Relaxed structures from a DFT study of a neutral In atom on Si's site in clean Si(111)-2×2 with adatoms

They can include metastable forms and reference structures, such as a clean host or a free molecule. Learned potentials proposed many of the starting structures, and made any amorphous part.

A slab (H12InSi122, net moment 1 μB), relaxed in r2SCAN+rVV10 with the first 36 atoms held:
135
Lattice="13.3149 0 0 6.6575 11.5311 0 0 0 27.5" pbc="T T F"
H 4.438 0 6
H 11.096 0 6
H 1.11 1.922 6
H 7.767 1.922 6
H 4.438 3.844 6
H 11.096 3.844 6
H 7.767 5.766 6
H 14.425 5.766 6
H 4.438 7.687 6
H 11.096 7.687 6
H 7.767 9.609 6
H 14.425 9.609 6
Si 4.438 0 7.49
Si 11.096 0 7.49
Si 1.11 1.922 7.49
Si 7.767 1.922 7.49
Si 4.438 3.844 7.49
Si 11.096 3.844 7.49
Si 7.767 5.766 7.49
Si 14.425 5.766 7.49
Si 4.438 7.687 7.49
Si 11.096 7.687 7.49
Si 7.767 9.609 7.49
Si 14.425 9.609 7.49
Si 0 0 8.275
Si 6.657 0 8.275
Si 3.329 1.922 8.275
Si 9.986 1.922 8.275
Si 6.658 3.844 8.275
Si 13.315 3.844 8.275
Si 3.329 5.766 8.275
Si 9.986 5.766 8.275
Si 6.657 7.687 8.275
Si 13.315 7.687 8.275
Si 9.986 9.609 8.275
Si 16.644 9.609 8.275
Si 13.317 0.009 10.621
Si 3.324 1.922 10.622
Si 9.986 1.922 10.633
Si 13.317 3.835 10.621
Si 6.664 3.851 10.621
Si 3.329 5.765 10.632
Si 9.977 5.764 10.621
Si 6.66 7.684 10.622
Si 13.317 7.692 10.622
Si 9.986 9.61 10.632
Si 16.635 9.612 10.621
Si 13.321 11.525 10.621
Si 2.217 0.002 11.419
Si 8.877 0.001 11.428
Si 5.552 1.922 11.368
Si 12.204 1.922 11.428
Si 2.217 3.842 11.42
Si 8.877 3.843 11.429
Si 5.55 5.766 11.42
Si 12.203 5.762 11.368
Si 8.876 7.686 11.419
Si 15.534 7.689 11.419
Si 12.208 9.61 11.42
Si 18.861 9.613 11.368
Si 5.56 1.922 13.701
Si 12.199 5.755 13.701
Si 18.857 9.62 13.701
Si 2.213 0.007 13.779
Si 12.204 1.922 13.791
Si 8.877 3.848 13.792
Si 15.528 3.837 13.78
Si 5.557 5.768 13.779
Si 8.874 7.683 13.778
Si 15.532 7.692 13.778
Si 12.214 9.608 13.78
Si 15.534 11.528 13.792
Si 4.453 0.027 14.516
Si 4.453 3.817 14.516
Si 14.393 5.767 14.521
Si 4.455 7.715 14.521
Si 11.112 7.66 14.521
Si 7.735 9.608 14.52
Si 7.746 1.922 14.551
Si 14.42 1.922 14.594
Si 11.107 3.864 14.558
Si 7.769 5.768 14.595
Si 14.427 9.607 14.595
Si 17.765 11.511 14.557
Si 4.474 0.06 16.869
Si 7.725 1.923 16.911
Si 4.474 3.785 16.869
Si 11.121 3.891 16.917
Si 14.342 5.766 16.873
Si 11.136 7.616 16.874
Si 17.793 7.76 16.874
Si 7.685 9.611 16.873
Si 17.779 11.485 16.917
Si 14.402 1.923 16.964
Si 7.777 5.78 16.964
Si 14.434 9.597 16.964
Si 16.64 5.772 17.291
Si 9.982 9.603 17.291
Si 9.993 1.922 17.493
Si 3.309 1.923 17.743
Si 13.319 3.846 17.794
Si 6.663 3.86 17.752
Si 9.984 5.77 17.797
Si 6.659 7.685 17.787
Si 13.316 7.692 17.787
Si 16.642 9.606 17.796
Si 6.661 11.53 17.793
Si 13.32 11.516 17.752
Si 16.636 5.783 19.571
Si 9.978 9.601 19.571
Si 9.989 1.925 19.785
Si 3.348 1.925 20.144
Si 6.666 3.864 20.146
Si 13.324 11.515 20.146
Si 13.247 3.958 20.188
Si 10.112 5.777 20.19
Si 13.236 7.538 20.19
Si 6.58 7.84 20.191
Si 16.769 9.603 20.191
Si 19.904 11.421 20.188
Si 15.575 3.977 20.707
Si 5.414 5.812 20.706
Si 15.579 7.595 20.694
Si 8.923 7.784 20.694
Si 12.072 9.567 20.706
Si 8.917 11.403 20.707
Si 8.94 0.043 20.835
Si 5.569 1.923 20.798
Si 12.167 1.924 20.787
Si 8.939 3.807 20.835
Si 12.193 5.751 21.297
Si 18.851 9.627 21.297
Si 16.634 5.785 21.986
Si 9.977 9.593 21.986
In 10.041 1.925 22.557

A slab (H12InSi122, net moment 1 μB), relaxed in r2SCAN+rVV10 with the first 36 atoms held:
135
Lattice="13.3149 0 0 6.6575 11.5311 0 0 0 27.5" pbc="T T F"
H 4.438 0 6
H 11.096 0 6
H 1.11 1.922 6
H 7.767 1.922 6
H 4.438 3.844 6
H 11.096 3.844 6
H 7.767 5.766 6
H 14.425 5.766 6
H 4.438 7.687 6
H 11.096 7.687 6
H 7.767 9.609 6
H 14.425 9.609 6
Si 4.438 0 7.49
Si 11.096 0 7.49
Si 1.11 1.922 7.49
Si 7.767 1.922 7.49
Si 4.438 3.844 7.49
Si 11.096 3.844 7.49
Si 7.767 5.766 7.49
Si 14.425 5.766 7.49
Si 4.438 7.687 7.49
Si 11.096 7.687 7.49
Si 7.767 9.609 7.49
Si 14.425 9.609 7.49
Si 0 0 8.275
Si 6.657 0 8.275
Si 3.329 1.922 8.275
Si 9.986 1.922 8.275
Si 6.658 3.844 8.275
Si 13.315 3.844 8.275
Si 3.329 5.766 8.275
Si 9.986 5.766 8.275
Si 6.657 7.687 8.275
Si 13.315 7.687 8.275
Si 9.986 9.609 8.275
Si 16.644 9.609 8.275
Si 13.318 0.009 10.622
Si 3.322 1.922 10.621
Si 9.986 1.922 10.633
Si 13.315 3.836 10.62
Si 6.664 3.851 10.621
Si 3.329 5.765 10.633
Si 9.977 5.764 10.621
Si 6.66 7.684 10.622
Si 13.318 7.693 10.621
Si 9.987 9.61 10.633
Si 16.634 9.611 10.622
Si 13.322 11.526 10.62
Si 2.219 0.002 11.424
Si 8.877 0 11.429
Si 5.55 1.922 11.365
Si 12.204 1.922 11.428
Si 8.877 3.843 11.428
Si 15.529 3.841 11.419
Si 5.551 5.765 11.421
Si 12.204 5.764 11.365
Si 8.875 7.686 11.42
Si 15.533 7.688 11.422
Si 12.21 9.612 11.418
Si 18.86 9.613 11.367
Si 5.555 1.923 13.697
Si 12.2 5.76 13.696
Si 18.857 9.619 13.7
Si 2.215 0.006 13.785
Si 12.205 1.922 13.79
Si 8.877 3.848 13.792
Si 15.522 3.835 13.778
Si 5.559 5.766 13.782
Si 8.874 7.682 13.779
Si 15.531 7.689 13.783
Si 12.219 9.613 13.778
Si 15.535 11.527 13.792
Si 4.457 0.027 14.524
Si 7.74 1.922 14.545
Si 4.445 3.817 14.509
Si 14.389 5.762 14.527
Si 4.456 7.713 14.519
Si 11.115 7.668 14.512
Si 7.734 9.607 14.52
Si 14.418 1.919 14.601
Si 11.11 3.869 14.55
Si 7.772 5.765 14.602
Si 14.431 9.608 14.6
Si 17.765 11.511 14.555
Si 4.478 0.058 16.881
Si 7.691 1.93 16.902
Si 4.456 3.786 16.859
Si 11.132 3.926 16.907
Si 14.34 5.758 16.884
Si 11.143 7.634 16.86
Si 17.795 7.764 16.869
Si 7.678 9.613 16.872
Si 17.763 11.515 16.917
Si 14.399 1.912 16.973
Si 7.782 5.776 16.974
Si 14.445 9.593 16.973
Si 16.639 5.778 17.294
Si 9.976 9.605 17.297
Si 9.956 1.987 17.442
Si 6.634 3.864 17.746
Si 3.306 1.917 17.752
Si 13.318 3.833 17.813
Si 10 5.8 17.793
Si 6.66 7.681 17.781
Si 13.321 7.689 17.791
Si 16.654 9.611 17.803
Si 13.33 11.51 17.769
Si 19.965 11.524 17.807
Si 16.572 5.757 19.572
Si 10.021 9.635 19.576
Si 10.196 1.571 19.659
Si 6.509 3.838 20.127
Si 3.312 1.886 20.156
Si 13.213 3.917 20.213
Si 10.227 5.905 20.173
Si 13.278 7.544 20.195
Si 6.596 7.803 20.182
Si 16.83 9.514 20.197
Si 6.625 11.336 20.203
Si 13.364 11.517 20.169
Si 15.551 3.941 20.714
Si 5.361 5.799 20.694
Si 15.589 7.572 20.708
Si 8.952 7.808 20.684
Si 12.106 9.561 20.712
Si 8.928 11.375 20.729
Si 12.191 1.802 20.803
Si 5.52 1.883 20.81
Si 15.689 11.474 20.81
In 8.968 3.784 20.858
Si 12.254 5.774 21.323
Si 5.571 9.566 21.33
Si 16.618 5.756 21.988
Si 10.004 9.577 21.99
Si 10.087 1.762 22.105

A slab (H12InSi122, net moment 1 μB), relaxed in r2SCAN+rVV10 with the first 36 atoms held:
135
Lattice="13.3149 0 0 6.6575 11.5311 0 0 0 27.5" pbc="T T F"
H 4.438 0 6
H 11.096 0 6
H 1.11 1.922 6
H 7.767 1.922 6
H 4.438 3.844 6
H 11.096 3.844 6
H 7.767 5.766 6
H 14.425 5.766 6
H 4.438 7.687 6
H 11.096 7.687 6
H 7.767 9.609 6
H 14.425 9.609 6
Si 4.438 0 7.49
Si 11.096 0 7.49
Si 1.11 1.922 7.49
Si 7.767 1.922 7.49
Si 4.438 3.844 7.49
Si 11.096 3.844 7.49
Si 7.767 5.766 7.49
Si 14.425 5.766 7.49
Si 4.438 7.687 7.49
Si 11.096 7.687 7.49
Si 7.767 9.609 7.49
Si 14.425 9.609 7.49
Si 0 0 8.275
Si 6.657 0 8.275
Si 3.329 1.922 8.275
Si 9.986 1.922 8.275
Si 6.658 3.844 8.275
Si 13.315 3.844 8.275
Si 3.329 5.766 8.275
Si 9.986 5.766 8.275
Si 6.657 7.687 8.275
Si 13.315 7.687 8.275
Si 9.986 9.609 8.275
Si 16.644 9.609 8.275
Si 0.005 0.008 10.621
Si 3.321 1.923 10.622
Si 9.984 1.922 10.632
Si 13.321 3.837 10.622
Si 6.66 3.851 10.622
Si 3.33 5.764 10.632
Si 9.977 5.765 10.621
Si 6.66 7.679 10.622
Si 13.319 7.696 10.621
Si 9.987 9.611 10.632
Si 16.634 9.61 10.621
Si 13.318 11.525 10.621
Si 2.22 0.003 11.425
Si 8.874 0 11.426
Si 5.548 1.921 11.368
Si 12.205 1.922 11.419
Si 2.22 3.843 11.428
Si 8.874 3.844 11.425
Si 5.548 5.764 11.428
Si 12.204 5.766 11.36
Si 8.877 7.688 11.419
Si 15.535 7.686 11.42
Si 5.548 9.611 11.36
Si 12.207 9.611 11.426
Si 5.547 1.924 13.701
Si 12.207 5.765 13.69
Si 5.547 9.607 13.69
Si 2.216 0.008 13.787
Si 12.206 1.921 13.778
Si 2.218 3.839 13.792
Si 8.871 3.85 13.788
Si 5.553 5.764 13.792
Si 8.877 7.687 13.778
Si 15.536 7.684 13.778
Si 12.214 9.611 13.789
Si 15.528 11.525 13.789
Si 4.454 0.029 14.54
Si 7.734 1.922 14.541
Si 4.456 3.812 14.547
Si 11.109 3.872 14.523
Si 14.389 5.765 14.531
Si 4.456 7.717 14.531
Si 11.114 7.661 14.524
Si 7.736 9.611 14.523
Si 17.767 11.502 14.525
Si 14.415 1.923 14.593
Si 7.77 5.774 14.593
Si 14.431 9.598 14.591
Si 4.47 0.066 16.904
Si 7.694 1.928 16.904
Si 4.468 3.792 16.904
Si 11.138 3.915 16.877
Si 14.355 5.762 16.88
Si 11.146 7.619 16.88
Si 4.476 7.746 16.88
Si 7.684 9.608 16.877
Si 17.787 11.453 16.88
Si 14.395 1.925 16.961
Si 7.78 5.793 16.961
Si 14.442 9.579 16.96
Si 9.996 1.921 17.302
Si 16.639 5.773 17.348
Si 9.982 9.6 17.301
Si 13.311 0 17.79
Si 3.285 1.927 17.779
Si 13.312 3.846 17.801
Si 6.674 3.884 17.779
Si 9.988 5.769 17.79
Si 6.657 7.691 17.801
Si 13.321 7.681 17.806
Si 16.646 9.601 17.806
Si 13.338 11.492 17.759
Si 10.01 1.919 19.583
Si 16.637 5.776 19.619
Si 9.977 9.587 19.583
Si 3.106 1.947 20.174
Si 6.746 4.049 20.175
Si 13.212 3.992 20.2
Si 10.184 5.803 20.194
Si 13.282 7.495 20.209
Si 6.581 7.851 20.2
Si 16.827 9.541 20.209
Si 13.422 11.345 20.154
Si 19.841 11.378 20.194
In 5.546 1.924 20.623
Si 9.047 0.044 20.71
Si 12.116 1.928 20.713
Si 9.029 3.786 20.707
Si 8.916 7.768 20.712
Si 12.082 9.484 20.71
Si 8.85 11.37 20.707
Si 15.52 4.043 20.776
Si 5.382 5.878 20.775
Si 15.607 7.561 20.777
Si 12.211 5.76 21.341
Si 5.55 9.602 21.341
Si 10.028 1.922 22.003
Si 9.965 9.573 22.004
Si 16.626 5.797 22.202

A slab (H12InSi122, net moment 1 μB), relaxed in r2SCAN+rVV10 with the first 36 atoms held:
135
Lattice="13.3149 0 0 6.6575 11.5311 0 0 0 27.5" pbc="T T F"
H 4.438 0 6
H 11.096 0 6
H 1.11 1.922 6
H 7.767 1.922 6
H 4.438 3.844 6
H 11.096 3.844 6
H 7.767 5.766 6
H 14.425 5.766 6
H 4.438 7.687 6
H 11.096 7.687 6
H 7.767 9.609 6
H 14.425 9.609 6
Si 4.438 0 7.49
Si 11.096 0 7.49
Si 1.11 1.922 7.49
Si 7.767 1.922 7.49
Si 4.438 3.844 7.49
Si 11.096 3.844 7.49
Si 7.767 5.766 7.49
Si 14.425 5.766 7.49
Si 4.438 7.687 7.49
Si 11.096 7.687 7.49
Si 7.767 9.609 7.49
Si 14.425 9.609 7.49
Si 0 0 8.275
Si 6.657 0 8.275
Si 3.329 1.922 8.275
Si 9.986 1.922 8.275
Si 6.658 3.844 8.275
Si 13.315 3.844 8.275
Si 3.329 5.766 8.275
Si 9.986 5.766 8.275
Si 6.657 7.687 8.275
Si 13.315 7.687 8.275
Si 9.986 9.609 8.275
Si 16.644 9.609 8.275
Si 0.004 0.007 10.622
Si 3.313 1.922 10.618
Si 9.986 1.922 10.635
Si 13.319 3.837 10.622
Si 6.661 3.851 10.622
Si 3.329 5.765 10.635
Si 9.978 5.766 10.622
Si 6.665 7.674 10.617
Si 13.323 7.701 10.617
Si 9.986 9.61 10.635
Si 16.635 9.609 10.622
Si 13.319 11.524 10.622
Si 5.538 1.922 11.35
Si 12.21 5.774 11.35
Si 5.552 9.601 11.35
Si 2.217 0.001 11.428
Si 8.876 -0.001 11.429
Si 12.206 1.922 11.428
Si 8.876 3.845 11.429
Si 15.532 3.843 11.428
Si 5.549 5.765 11.428
Si 8.877 7.686 11.428
Si 15.535 7.689 11.428
Si 12.207 9.61 11.428
Si 5.53 1.922 13.674
Si 12.214 5.781 13.674
Si 5.557 9.594 13.674
Si 2.212 0.006 13.793
Si 12.207 1.922 13.792
Si 8.875 3.85 13.793
Si 15.527 3.838 13.793
Si 5.556 5.766 13.793
Si 8.875 7.683 13.791
Si 15.533 7.692 13.791
Si 12.214 9.609 13.793
Si 15.533 11.526 13.793
Si 4.453 0.028 14.531
Si 7.707 1.922 14.51
Si 4.453 3.816 14.531
Si 11.126 3.897 14.515
Si 14.391 5.767 14.536
Si 4.456 7.715 14.536
Si 11.113 7.66 14.536
Si 7.734 9.608 14.535
Si 17.784 11.478 14.515
Si 14.418 1.922 14.609
Si 7.77 5.766 14.609
Si 14.428 9.608 14.609
Si 4.483 0.059 16.891
Si 7.682 1.922 16.859
Si 4.483 3.785 16.891
Si 11.145 3.931 16.864
Si 14.338 5.756 16.895
Si 11.131 7.608 16.895
Si 17.788 7.767 16.895
Si 7.681 9.62 16.895
Si 17.803 11.444 16.864
Si 14.402 1.923 16.983
Si 7.778 5.779 16.983
Si 14.435 9.596 16.983
Si 9.995 1.922 17.072
Si 16.64 5.772 17.308
Si 9.982 9.602 17.309
Si 13.31 0.01 17.83
Si 3.312 1.922 17.762
Si 13.309 3.834 17.83
Si 6.676 3.858 17.788
Si 9.98 5.757 17.83
Si 6.658 7.687 17.805
Si 13.315 7.689 17.805
Si 16.637 9.619 17.83
Si 13.334 11.518 17.788
In 9.984 1.93 19.482
Si 16.633 5.782 19.588
Si 9.976 9.602 19.588
Si 3.341 1.925 20.165
Si 6.668 3.858 20.203
Si 13.236 3.955 20.246
Si 10.12 5.776 20.246
Si 13.239 7.545 20.21
Si 6.582 7.834 20.209
Si 16.778 9.605 20.246
Si 19.893 11.422 20.246
Si 13.327 11.52 20.203
Si 15.574 3.981 20.732
Si 5.408 5.81 20.728
Si 15.581 7.594 20.718
Si 8.925 7.787 20.718
Si 12.066 9.568 20.728
Si 8.915 11.399 20.732
Si 5.557 1.923 20.838
Si 8.926 0.013 20.902
Si 12.193 1.923 20.881
Si 8.924 3.838 20.906
Si 12.205 5.767 21.341
Si 5.548 9.611 21.34
Si 16.633 5.787 22.001
Si 9.975 9.592 22.001
Si 10.008 1.924 22.073

A slab (H12InSi122, net moment 1 μB), relaxed in r2SCAN+rVV10 with the first 36 atoms held:
135
Lattice="13.3149 0 0 6.6575 11.5311 0 0 0 27.5" pbc="T T F"
H 4.438 0 6
H 11.096 0 6
H 1.11 1.922 6
H 7.767 1.922 6
H 4.438 3.844 6
H 11.096 3.844 6
H 7.767 5.766 6
H 14.425 5.766 6
H 4.438 7.687 6
H 11.096 7.687 6
H 7.767 9.609 6
H 14.425 9.609 6
Si 4.438 0 7.49
Si 11.096 0 7.49
Si 1.11 1.922 7.49
Si 7.767 1.922 7.49
Si 4.438 3.844 7.49
Si 11.096 3.844 7.49
Si 7.767 5.766 7.49
Si 14.425 5.766 7.49
Si 4.438 7.687 7.49
Si 11.096 7.687 7.49
Si 7.767 9.609 7.49
Si 14.425 9.609 7.49
Si 0 0 8.275
Si 6.657 0 8.275
Si 3.329 1.922 8.275
Si 9.986 1.922 8.275
Si 6.658 3.844 8.275
Si 13.315 3.844 8.275
Si 3.329 5.766 8.275
Si 9.986 5.766 8.275
Si 6.657 7.687 8.275
Si 13.315 7.687 8.275
Si 9.986 9.609 8.275
Si 16.644 9.609 8.275
Si 0.004 0.008 10.622
Si 3.322 1.922 10.622
Si 9.985 1.923 10.634
Si 13.317 3.837 10.619
Si 6.662 3.852 10.623
Si 3.33 5.765 10.634
Si 9.978 5.765 10.621
Si 6.66 7.68 10.621
Si 13.319 7.695 10.622
Si 9.986 9.61 10.632
Si 16.636 9.608 10.619
Si 13.318 11.525 10.622
Si 2.219 0.001 11.424
Si 5.548 1.923 11.37
Si 12.206 1.922 11.424
Si 8.875 3.846 11.429
Si 15.531 3.842 11.419
Si 5.55 5.766 11.429
Si 12.206 5.765 11.364
Si 8.876 7.686 11.417
Si 15.534 7.688 11.424
Si 5.547 9.61 11.364
Si 12.207 9.61 11.424
Si 15.534 11.528 11.419
Si 5.55 1.927 13.704
Si 12.208 5.764 13.696
Si 18.861 9.611 13.696
Si 2.214 0.006 13.786
Si 12.209 1.924 13.785
Si 15.527 3.837 13.777
Si 8.872 3.853 13.792
Si 5.558 5.766 13.793
Si 8.872 7.68 13.775
Si 15.533 7.691 13.785
Si 12.212 9.608 13.787
Si 15.532 11.521 13.777
Si 4.454 0.028 14.528
Si 7.745 1.915 14.529
Si 4.443 3.821 14.529
Si 11.111 3.873 14.533
Si 14.397 5.764 14.529
Si 4.455 7.715 14.533
Si 11.107 7.658 14.522
Si 7.736 9.605 14.522
Si 17.765 11.506 14.529
Si 14.422 1.923 14.599
Si 7.772 5.774 14.615
Si 14.427 9.607 14.599
Si 4.472 0.059 16.885
Si 7.696 1.93 16.882
Si 4.48 3.786 16.882
Si 11.136 3.915 16.889
Si 14.356 5.763 16.885
Si 11.125 7.608 16.874
Si 4.479 7.759 16.888
Si 7.683 9.595 16.875
Si 17.785 11.471 16.884
Si 14.412 1.921 16.971
Si 7.766 5.766 16.99
Si 14.429 9.598 16.971
Si 9.989 1.931 17.34
Si 3.335 5.773 17.34
Si 9.98 9.599 17.3
Si 3.314 1.925 17.766
Si 6.657 3.843 17.764
Si 13.32 3.843 17.797
Si 9.982 5.76 17.817
Si 6.654 7.681 17.817
Si 13.306 7.686 17.775
Si 16.64 9.614 17.796
Si 6.66 11.524 17.776
Si 13.324 11.521 17.766
Si 10.042 1.937 19.624
Si 16.62 5.825 19.624
Si 9.958 9.569 19.578
Si 3.323 1.887 20.173
Si 13.246 3.975 20.198
Si 10.206 5.777 20.223
Si 13.225 7.548 20.168
Si 6.553 7.884 20.223
Si 16.79 9.619 20.197
Si 6.576 11.386 20.168
Si 13.284 11.509 20.172
In 6.65 3.838 20.421
Si 8.978 0.11 20.725
Si 12.177 1.893 20.696
Si 15.575 3.989 20.725
Si 15.519 7.652 20.696
Si 8.912 7.753 20.728
Si 12.064 9.538 20.697
Si 8.882 11.377 20.697
Si 9.146 3.745 20.875
Si 5.322 5.952 20.874
Si 5.444 1.743 21.063
Si 12.258 5.78 21.34
Si 18.846 9.663 21.339
Si 10.154 1.876 22.031
Si 16.516 5.891 22.031
Si 9.97 9.585 21.987

A slab (H12InSi122, net moment 1 μB), relaxed in r2SCAN+rVV10 with the first 36 atoms held:
135
Lattice="13.3149 0 0 6.6575 11.5311 0 0 0 27.5" pbc="T T F"
H 4.438 0 6
H 11.096 0 6
H 1.11 1.922 6
H 7.767 1.922 6
H 4.438 3.844 6
H 11.096 3.844 6
H 7.767 5.766 6
H 14.425 5.766 6
H 4.438 7.687 6
H 11.096 7.687 6
H 7.767 9.609 6
H 14.425 9.609 6
Si 4.438 0 7.49
Si 11.096 0 7.49
Si 1.11 1.922 7.49
Si 7.767 1.922 7.49
Si 4.438 3.844 7.49
Si 11.096 3.844 7.49
Si 7.767 5.766 7.49
Si 14.425 5.766 7.49
Si 4.438 7.687 7.49
Si 11.096 7.687 7.49
Si 7.767 9.609 7.49
Si 14.425 9.609 7.49
Si 0 0 8.275
Si 6.657 0 8.275
Si 3.329 1.922 8.275
Si 9.986 1.922 8.275
Si 6.658 3.844 8.275
Si 13.315 3.844 8.275
Si 3.329 5.766 8.275
Si 9.986 5.766 8.275
Si 6.657 7.687 8.275
Si 13.315 7.687 8.275
Si 9.986 9.609 8.275
Si 16.644 9.609 8.275
Si 13.316 0.009 10.623
Si 3.311 1.922 10.616
Si 9.986 1.922 10.637
Si 6.664 3.85 10.623
Si 13.316 3.836 10.623
Si 3.329 5.765 10.634
Si 9.978 5.763 10.623
Si 6.666 7.672 10.615
Si 13.324 7.703 10.616
Si 9.986 9.61 10.634
Si 16.635 9.612 10.623
Si 13.321 11.526 10.623
Si 5.536 1.922 11.347
Si 12.211 5.777 11.346
Si 5.554 9.599 11.345
Si 2.215 0 11.426
Si 8.877 0.001 11.439
Si 12.203 1.922 11.438
Si 8.878 3.843 11.439
Si 15.53 3.844 11.426
Si 5.55 5.763 11.426
Si 8.878 7.685 11.425
Si 15.536 7.69 11.425
Si 12.207 9.612 11.426
Si 5.534 1.922 13.67
Si 12.213 5.779 13.668
Si 5.555 9.596 13.667
Si 2.211 0.005 13.789
Si 8.878 -0.001 13.807
Si 12.202 1.922 13.805
Si 8.878 3.845 13.807
Si 15.526 3.839 13.79
Si 5.555 5.765 13.789
Si 8.876 7.683 13.788
Si 15.534 7.692 13.788
Si 12.213 9.61 13.789
Si 4.451 0.029 14.527
Si 7.702 1.922 14.53
Si 4.451 3.815 14.526
Si 11.13 3.904 14.534
Si 14.391 5.769 14.531
Si 4.457 7.715 14.531
Si 11.115 7.66 14.53
Si 7.733 9.606 14.531
Si 17.788 11.471 14.533
Si 14.418 1.922 14.604
Si 7.77 5.767 14.604
Si 14.427 9.608 14.604
Si 4.445 0.053 16.888
Si 7.519 1.923 16.87
Si 4.445 3.793 16.887
Si 11.225 4.074 16.873
Si 14.359 5.784 16.892
Si 11.141 7.643 16.891
Si 4.484 7.733 16.892
Si 7.702 9.593 16.892
Si 17.883 11.302 16.871
Si 14.391 1.923 16.976
Si 7.78 5.773 16.976
Si 14.438 9.604 16.976
In 9.998 1.922 17.141
Si 16.637 5.773 17.302
Si 9.98 9.602 17.302
Si 3.298 1.923 17.756
Si 6.618 3.877 17.768
Si 13.353 3.874 17.812
Si 9.989 5.817 17.811
Si 6.662 7.677 17.8
Si 13.319 7.7 17.8
Si 16.647 9.56 17.811
Si 6.696 11.502 17.812
Si 13.276 11.499 17.767
Si 16.633 5.783 19.587
Si 9.975 9.603 19.588
Si 9.995 1.928 19.685
Si 6.662 0.007 20.17
Si 3.332 1.926 20.157
Si 6.661 3.842 20.171
Si 13.221 3.968 20.215
Si 10.136 5.771 20.213
Si 13.24 7.55 20.203
Si 6.585 7.83 20.204
Si 16.794 9.611 20.213
Si 19.877 11.411 20.215
Si 15.56 3.979 20.734
Si 5.416 5.804 20.734
Si 15.584 7.605 20.721
Si 8.927 7.777 20.722
Si 12.073 9.576 20.733
Si 8.902 11.404 20.734
Si 8.981 0.112 20.775
Si 5.546 1.924 20.838
Si 12.08 1.924 20.769
Si 8.979 3.741 20.777
Si 12.204 5.77 21.338
Si 18.861 9.61 21.336
Si 16.631 5.786 22.012
Si 9.974 9.595 22.012
Si 10 1.925 22.158

A slab (H12InSi122, net moment 1 μB), relaxed in r2SCAN+rVV10 with the first 36 atoms held:
135
Lattice="13.3149 0 0 6.6575 11.5311 0 0 0 27.5" pbc="T T F"
H 4.438 0 6
H 11.096 0 6
H 1.11 1.922 6
H 7.767 1.922 6
H 4.438 3.844 6
H 11.096 3.844 6
H 7.767 5.766 6
H 14.425 5.766 6
H 4.438 7.687 6
H 11.096 7.687 6
H 7.767 9.609 6
H 14.425 9.609 6
Si 4.438 0 7.49
Si 11.096 0 7.49
Si 1.11 1.922 7.49
Si 7.767 1.922 7.49
Si 4.438 3.844 7.49
Si 11.096 3.844 7.49
Si 7.767 5.766 7.49
Si 14.425 5.766 7.49
Si 4.438 7.687 7.49
Si 11.096 7.687 7.49
Si 7.767 9.609 7.49
Si 14.425 9.609 7.49
Si 0 0 8.275
Si 6.657 0 8.275
Si 3.329 1.922 8.275
Si 9.986 1.922 8.275
Si 6.658 3.844 8.275
Si 13.315 3.844 8.275
Si 3.329 5.766 8.275
Si 9.986 5.766 8.275
Si 6.657 7.687 8.275
Si 13.315 7.687 8.275
Si 9.986 9.609 8.275
Si 16.644 9.609 8.275
Si 0.004 0.008 10.622
Si 3.322 1.924 10.622
Si 9.983 1.923 10.634
Si 13.312 3.837 10.617
Si 6.662 3.851 10.625
Si 3.331 5.763 10.634
Si 9.976 5.765 10.622
Si 6.662 7.679 10.622
Si 13.319 7.695 10.622
Si 9.989 9.614 10.63
Si 16.638 9.604 10.617
Si 13.319 11.527 10.622
Si 2.22 0.004 11.423
Si 5.549 1.924 11.376
Si 12.203 1.921 11.422
Si 8.874 3.846 11.435
Si 15.524 3.842 11.413
Si 5.551 5.764 11.435
Si 12.203 5.766 11.365
Si 8.879 7.692 11.414
Si 15.535 7.685 11.422
Si 5.549 9.608 11.365
Si 12.209 9.612 11.424
Si 15.538 11.522 11.413
Si 5.553 1.93 13.713
Si 12.205 5.766 13.698
Si 5.549 9.61 13.697
Si 2.216 0.009 13.786
Si 12.207 1.922 13.784
Si 15.521 3.838 13.768
Si 8.869 3.852 13.801
Si 5.559 5.764 13.801
Si 8.876 7.686 13.769
Si 15.533 7.689 13.784
Si 12.215 9.611 13.786
Si 15.536 11.517 13.768
Si 4.455 0.03 14.53
Si 7.752 1.903 14.528
Si 4.429 3.821 14.528
Si 11.11 3.872 14.533
Si 14.393 5.765 14.532
Si 4.455 7.714 14.533
Si 11.111 7.664 14.524
Si 7.739 9.61 14.524
Si 17.768 11.503 14.531
Si 14.418 1.924 14.597
Si 7.778 5.784 14.612
Si 14.43 9.604 14.596
Si 4.48 0.075 16.889
Si 7.766 1.819 16.868
Si 4.348 3.792 16.867
Si 11.125 3.914 16.89
Si 14.315 5.776 16.891
Si 11.158 7.641 16.881
Si 4.483 7.749 16.889
Si 7.694 9.642 16.881
Si 17.816 11.441 16.89
Si 14.376 1.917 16.97
Si 7.841 5.896 16.968
Si 14.443 9.565 16.97
Si 10.031 1.891 17.324
Si 16.594 5.789 17.324
Si 9.99 9.616 17.301
Si 0.004 0.003 17.79
Si 3.264 1.92 17.75
Si 13.306 3.845 17.795
Si 10.015 5.802 17.795
Si 6.673 7.732 17.795
Si 13.314 7.694 17.791
Si 16.647 9.603 17.794
Si 13.345 11.475 17.75
In 6.664 3.857 17.915
Si 9.961 1.946 19.613
Si 3.353 5.761 19.614
Si 9.979 9.606 19.585
Si 6.66 0.023 20.156
Si 3.344 1.939 20.156
Si 13.227 3.98 20.197
Si 10.145 5.784 20.203
Si 13.241 7.551 20.187
Si 6.589 7.835 20.204
Si 16.802 9.605 20.196
Si 19.885 11.402 20.187
Si 6.653 3.845 20.537
Si 8.982 0.098 20.743
Si 12.111 1.921 20.717
Si 15.562 3.986 20.743
Si 15.575 7.609 20.718
Si 8.929 7.784 20.721
Si 12.081 9.582 20.721
Si 8.91 11.414 20.722
Si 8.995 3.761 20.826
Si 5.41 5.829 20.828
Si 5.527 1.89 20.948
Si 12.21 5.773 21.335
Si 18.863 9.62 21.335
Si 10.076 1.903 22.048
Si 16.578 5.837 22.049
Si 9.98 9.604 22.008
